Relaxed structures: Fd-3m La2Zr2O7(110) on I4/mmm CsAuCl3(112)

1 cell of La2Zr2O7(110) on 1 of CsAuCl3(112), with [1-10] along [11-1]; the film is strained by −2.0% and −3.9% in the plane and +2.6% along its normal. The learned potential PET-MAD placed the film on the substrate, for up to three pairs of terminations. DFT then relaxed up to 6 Å on each side of the interface, with the rest of the substrate held and the rest of the film rigid, and the same atoms of each slab alone.

The interface (12 Au, 36 Cl, 12 Cs, 20 La, 70 O and 20 Zr atoms), relaxed in r2SCAN+rVV10:
170
Lattice="7.4756 0 0 0 10.3613 0 0 0 57.6" pbc="T T F"
Cl 2.501 0 7.191
Cl 6.343 5.174 7.168
Au 4.557 5.177 8.622
Au 4.325 0 8.654
Cl 4.383 2.367 8.659
Cl 4.383 7.991 8.663
Cs 0.665 2.608 8.898
Cs 0.665 7.751 8.893
Cl 2.778 5.175 10.109
Cl 6.052 0.001 10.241
Cl 6.422 5.183 10.85
Cl 2.251 10.356 10.917
Au 0.59 0 12.515
Cs 4.328 2.59 12.515
Cl 0.59 2.828 12.515
Au 0.59 5.181 12.515
Cl 0.59 7.533 12.515
Cs 4.328 7.771 12.515
Cl 6.399 0 14.117
Cl 2.221 5.181 14.211
Cl 2.55 0 14.554
Cl 5.847 5.181 14.647
Au 4.181 0 16.25
Cl 4.181 2.353 16.25
Cs 0.443 2.59 16.25
Au 4.181 5.181 16.25
Cs 0.443 7.771 16.25
Cl 4.181 8.009 16.25
Cl 5.811 0 17.946
Cl 2.514 5.181 17.852
Cl 6.14 5.181 18.288
Cl 1.962 0 18.382
Au 0.295 0 19.985
Cs 4.033 2.59 19.985
Cl 0.295 2.828 19.985
Au 0.295 5.181 19.985
Cl 0.295 7.533 19.985
Cs 4.033 7.771 19.985
Cl 6.104 0 21.587
Cl 1.925 5.181 21.681
Cl 2.255 0 22.023
Cl 5.552 5.181 22.117
Au 3.864 0.018 23.726
Cl 3.856 2.389 23.711
Cs 0.116 2.569 23.725
Au 3.87 5.187 23.689
Cl 3.864 8.005 23.749
Cs 0.127 7.829 23.759
Cl 2.043 5.145 25.074
Cl 5.524 0.06 25.374
Cl 1.673 0.185 26.088
Cl 5.682 5.341 26.258
Au 0.215 5.363 27.414
Cl 0.135 7.766 27.456
Cs 3.934 2.465 27.604
Cl 0.111 2.959 27.605
Au 0.048 0.17 27.733
Cs 3.955 8.254 27.701
Cl 2.397 5.333 28.276
Cl 5.916 0.22 29.376
O 4.64 7.144 30.409
O 1.304 7.148 30.657
La 6.796 5.58 30.771
Zr 2.989 5.995 30.904
O 4.493 4.485 31.109
O 1.521 4.516 31.221
O 6.752 3.463 32.236
La 4.942 8.517 32.415
O 3.014 2.309 32.588
O 6.684 6.832 32.618
Zr 4.79 3.259 32.734
La 1.136 8.421 32.665
O 3.034 9.644 32.678
O 6.791 9.993 32.719
Zr 1.229 3.24 32.781
O 3.099 6.686 32.76
O 4.626 4.538 34.246
O 0.887 1.926 34.343
O 5.169 1.931 34.302
O 1.396 4.543 34.274
La 3.042 0.566 34.584
Zr 6.758 0.589 34.558
Zr 3.023 5.855 34.687
La 6.729 5.962 34.745
O 1.45 7.111 34.976
O 0.842 9.683 35.022
O 5.213 9.667 34.996
O 4.576 7.064 35.074
O 6.764 1.445 36.606
O 3.026 1.893 36.606
La 1.156 3.219 36.606
La 4.894 3.223 36.607
O 6.763 4.55 36.605
O 3.025 4.994 36.605
O 6.763 7.54 36.602
Zr 1.157 8.402 36.605
Zr 4.895 8.405 36.605
O 3.026 9.267 36.609
O 1.461 7.122 38.236
O 4.591 7.12 38.232
O 0.853 9.685 38.236
O 5.199 9.684 38.236
La 3.026 0.631 38.563
Zr 6.765 0.63 38.562
Zr 3.025 5.813 38.559
La 6.763 5.813 38.56
O 0.852 1.94 38.889
O 5.204 1.944 38.888
O 1.459 4.502 38.884
O 4.59 4.504 38.888
O 3.026 2.36 40.513
Zr 1.157 3.225 40.516
Zr 4.895 3.221 40.516
O 6.764 4.086 40.52
O 3.026 6.626 40.517
O 6.764 7.074 40.518
La 1.156 8.403 40.518
La 4.894 8.4 40.517
O 3.025 9.731 40.517
O 6.763 10.175 40.516
O 0.853 1.939 42.143
O 5.199 1.941 42.147
O 1.461 4.503 42.147
O 4.591 4.504 42.147
La 3.025 0.632 42.471
Zr 6.763 0.632 42.471
Zr 3.027 5.811 42.473
La 6.763 5.812 42.474
O 1.466 7.125 42.8
O 4.59 7.12 42.8
O 0.852 9.685 42.799
O 5.197 9.682 42.795
O 6.764 1.445 44.428
O 3.026 1.893 44.429
La 1.156 3.219 44.428
La 4.894 3.223 44.429
O 6.763 4.55 44.428
O 3.025 4.994 44.427
O 6.763 7.54 44.424
Zr 1.157 8.402 44.428
Zr 4.895 8.405 44.427
O 3.026 9.267 44.431
O 1.46 7.101 46.023
O 4.591 7.1 46.02
O 0.828 9.68 46.008
O 5.222 9.677 46.011
Zr 3.026 5.854 46.333
La 6.762 5.965 46.272
La 3.024 0.579 46.46
Zr 6.764 0.594 46.482
O 0.875 1.933 46.714
O 5.178 1.935 46.714
O 1.416 4.544 46.754
O 4.632 4.543 46.756
Zr 1.253 3.274 48.276
Zr 4.799 3.27 48.274
O 3.029 6.665 48.264
O 3.024 9.605 48.296
O 6.762 9.974 48.321
O 3.026 2.305 48.407
O 6.762 6.783 48.394
La 1.117 8.442 48.441
La 4.932 8.442 48.433
O 6.764 3.463 48.787
O 1.565 4.497 49.872
O 4.492 4.498 49.871
Zr 3.027 6.014 50.115
La 6.759 5.6 50.267
O 1.331 7.123 50.46
O 4.727 7.123 50.462

The strained slab of Fd-3m La2Zr2O7(110) alone (20 La, 70 O and 20 Zr atoms), relaxed in r2SCAN+rVV10:
110
Lattice="7.4756 0 0 0 10.3613 0 0 0 33.6" pbc="T T F"
O 1.378 7.112 6.85
O 4.782 7.108 6.851
La 6.812 5.604 7.048
Zr 3.078 6.013 7.19
O 1.609 4.492 7.433
O 4.549 4.492 7.433
O 6.816 3.464 8.516
O 3.078 2.309 8.899
O 6.816 6.812 8.923
La 1.177 8.438 8.874
La 4.979 8.438 8.876
Zr 1.302 3.263 9.029
Zr 4.854 3.262 9.03
O 3.079 6.661 9.041
O 3.078 9.618 8.998
O 6.816 9.979 8.995
O 1.464 4.545 10.546
O 4.692 4.545 10.546
O 0.932 1.936 10.602
O 5.224 1.936 10.602
Zr 6.816 0.596 10.832
La 3.078 0.58 10.86
Zr 3.078 5.85 10.98
La 6.816 5.947 11.034
O 1.516 7.101 11.286
O 4.64 7.101 11.286
O 0.886 9.678 11.299
O 5.27 9.678 11.296
O 6.816 1.442 12.889
O 3.079 1.89 12.889
La 1.208 3.216 12.889
La 4.946 3.22 12.889
O 6.816 4.547 12.888
O 3.077 4.991 12.888
O 6.816 7.537 12.884
Zr 1.21 8.399 12.888
Zr 4.947 8.402 12.887
O 3.079 9.264 12.892
O 1.513 7.119 14.518
O 4.643 7.116 14.515
O 0.906 9.682 14.518
O 5.251 9.681 14.518
La 3.078 0.628 14.845
Zr 6.817 0.627 14.844
Zr 3.077 5.809 14.842
La 6.815 5.81 14.843
O 0.905 1.937 15.172
O 5.256 1.941 15.171
O 1.512 4.499 15.166
O 4.642 4.501 15.17
O 3.078 2.357 16.796
Zr 1.209 3.221 16.799
Zr 4.947 3.218 16.799
O 6.817 4.083 16.803
O 3.079 6.623 16.8
O 6.817 7.071 16.8
La 1.209 8.4 16.8
La 4.946 8.397 16.8
O 3.078 9.728 16.799
O 6.815 10.172 16.799
O 0.906 1.936 18.426
O 5.251 1.938 18.429
O 1.514 4.5 18.429
O 4.644 4.501 18.429
La 3.078 0.629 18.754
Zr 6.815 0.629 18.753
Zr 3.08 5.808 18.755
La 6.816 5.809 18.756
O 1.519 7.121 19.082
O 4.642 7.117 19.083
O 0.905 9.682 19.081
O 5.249 9.679 19.077
O 6.816 1.442 20.711
O 3.079 1.89 20.711
La 1.208 3.216 20.711
La 4.946 3.22 20.711
O 6.816 4.547 20.71
O 3.077 4.991 20.71
O 6.816 7.537 20.707
Zr 1.21 8.399 20.71
Zr 4.947 8.402 20.71
O 3.079 9.264 20.714
O 1.513 7.098 22.306
O 4.643 7.097 22.302
O 0.88 9.677 22.291
O 5.275 9.674 22.294
Zr 3.078 5.851 22.616
La 6.815 5.962 22.555
La 3.076 0.576 22.742
Zr 6.817 0.59 22.765
O 0.927 1.93 22.997
O 5.231 1.932 22.996
O 1.469 4.54 23.037
O 4.685 4.54 23.038
O 3.081 6.662 24.546
Zr 1.305 3.271 24.558
Zr 4.851 3.267 24.556
O 3.076 9.602 24.578
O 6.814 9.97 24.603
O 3.079 2.302 24.689
O 6.815 6.78 24.676
La 1.17 8.439 24.724
La 4.985 8.439 24.716
O 6.817 3.46 25.069
O 1.618 4.494 26.155
O 4.545 4.495 26.153
Zr 3.079 6.011 26.397
La 6.811 5.597 26.549
O 1.384 7.12 26.742
O 4.779 7.119 26.745
